Relaxed structures from a DFT study of Cu (Fm-3m); in biaxial tension in (100)

They can include metastable forms, forms that only their symmetry keeps from distorting, and reference structures, such as a clean host or a free molecule. Many lattices were held, and may come from another functional.

The crystal (Cu), relaxed in r2SCAN with its biaxial tensile strain held at 0.8% and its other strains free:
{"group": "I4/mmm", "cell": {"a": 2.547, "c": 3.532}, "sites": [["Cu", "2a", 0, 0, 0]]}

The crystal (Cu), relaxed in r2SCAN with its biaxial tensile strain held at 2% and its other strains free:
{"group": "I4/mmm", "cell": {"a": 2.577, "c": 3.468}, "sites": [["Cu", "2a", 0, 0, 0]]}

The crystal (Cu), relaxed in r2SCAN with its biaxial tensile strain held at 4% and its other strains free:
{"group": "I4/mmm", "cell": {"a": 2.628, "c": 3.356}, "sites": [["Cu", "2a", 0, 0, 0]]}

The crystal (Cu), relaxed in r2SCAN with its biaxial tensile strain held at 6% and its other strains free:
{"group": "I4/mmm", "cell": {"a": 2.678, "c": 3.237}, "sites": [["Cu", "2a", 0, 0, 0]]}

The crystal (Cu), relaxed in r2SCAN with its biaxial tensile strain held at 8% and its other strains free:
{"group": "I4/mmm", "cell": {"a": 2.729, "c": 3.109}, "sites": [["Cu", "2a", 0, 0, 0]]}

The crystal (Cu), relaxed in r2SCAN with its biaxial tensile strain held at 5% and its other strains free:
{"group": "I4/mmm", "cell": {"a": 2.653, "c": 3.297}, "sites": [["Cu", "2a", 0, 0, 0]]}

The crystal (Cu), relaxed in PBEsol with its biaxial tensile strain held at 0.8% and its other strains free:
{"group": "I4/mmm", "cell": {"a": 2.54, "c": 3.522}, "sites": [["Cu", "2a", 0, 0, 0]]}

The crystal (Cu), relaxed in PBEsol with its biaxial tensile strain held at 2% and its other strains free:
{"group": "I4/mmm", "cell": {"a": 2.57, "c": 3.46}, "sites": [["Cu", "2a", 0, 0, 0]]}

The crystal (Cu), relaxed in PBEsol with its biaxial tensile strain held at 4% and its other strains free:
{"group": "I4/mmm", "cell": {"a": 2.62, "c": 3.349}, "sites": [["Cu", "2a", 0, 0, 0]]}

The crystal (Cu), relaxed in PBEsol with its biaxial tensile strain held at 6% and its other strains free:
{"group": "I4/mmm", "cell": {"a": 2.671, "c": 3.23}, "sites": [["Cu", "2a", 0, 0, 0]]}

The crystal (Cu), relaxed in PBEsol with its biaxial tensile strain held at 8% and its other strains free:
{"group": "I4/mmm", "cell": {"a": 2.721, "c": 3.103}, "sites": [["Cu", "2a", 0, 0, 0]]}

The crystal (Cu), relaxed in PBEsol with its biaxial tensile strain held at 5% and its other strains free:
{"group": "I4/mmm", "cell": {"a": 2.646, "c": 3.291}, "sites": [["Cu", "2a", 0, 0, 0]]}

The crystal (Cu), relaxed in RPBE with its biaxial tensile strain held at 0.8% and its other strains free:
{"group": "I4/mmm", "cell": {"a": 2.618, "c": 3.633}, "sites": [["Cu", "2a", 0, 0, 0]]}

The crystal (Cu), relaxed in RPBE with its biaxial tensile strain held at 2% and its other strains free:
{"group": "I4/mmm", "cell": {"a": 2.649, "c": 3.569}, "sites": [["Cu", "2a", 0, 0, 0]]}

The crystal (Cu), relaxed in RPBE with its biaxial tensile strain held at 4% and its other strains free:
{"group": "I4/mmm", "cell": {"a": 2.701, "c": 3.456}, "sites": [["Cu", "2a", 0, 0, 0]]}

The crystal (Cu), relaxed in RPBE with its biaxial tensile strain held at 6% and its other strains free:
{"group": "I4/mmm", "cell": {"a": 2.753, "c": 3.335}, "sites": [["Cu", "2a", 0, 0, 0]]}

The crystal (Cu), relaxed in RPBE with its biaxial tensile strain held at 8% and its other strains free:
{"group": "I4/mmm", "cell": {"a": 2.805, "c": 3.205}, "sites": [["Cu", "2a", 0, 0, 0]]}

The crystal (Cu), relaxed in RPBE with its biaxial tensile strain held at 5% and its other strains free:
{"group": "I4/mmm", "cell": {"a": 2.727, "c": 3.398}, "sites": [["Cu", "2a", 0, 0, 0]]}
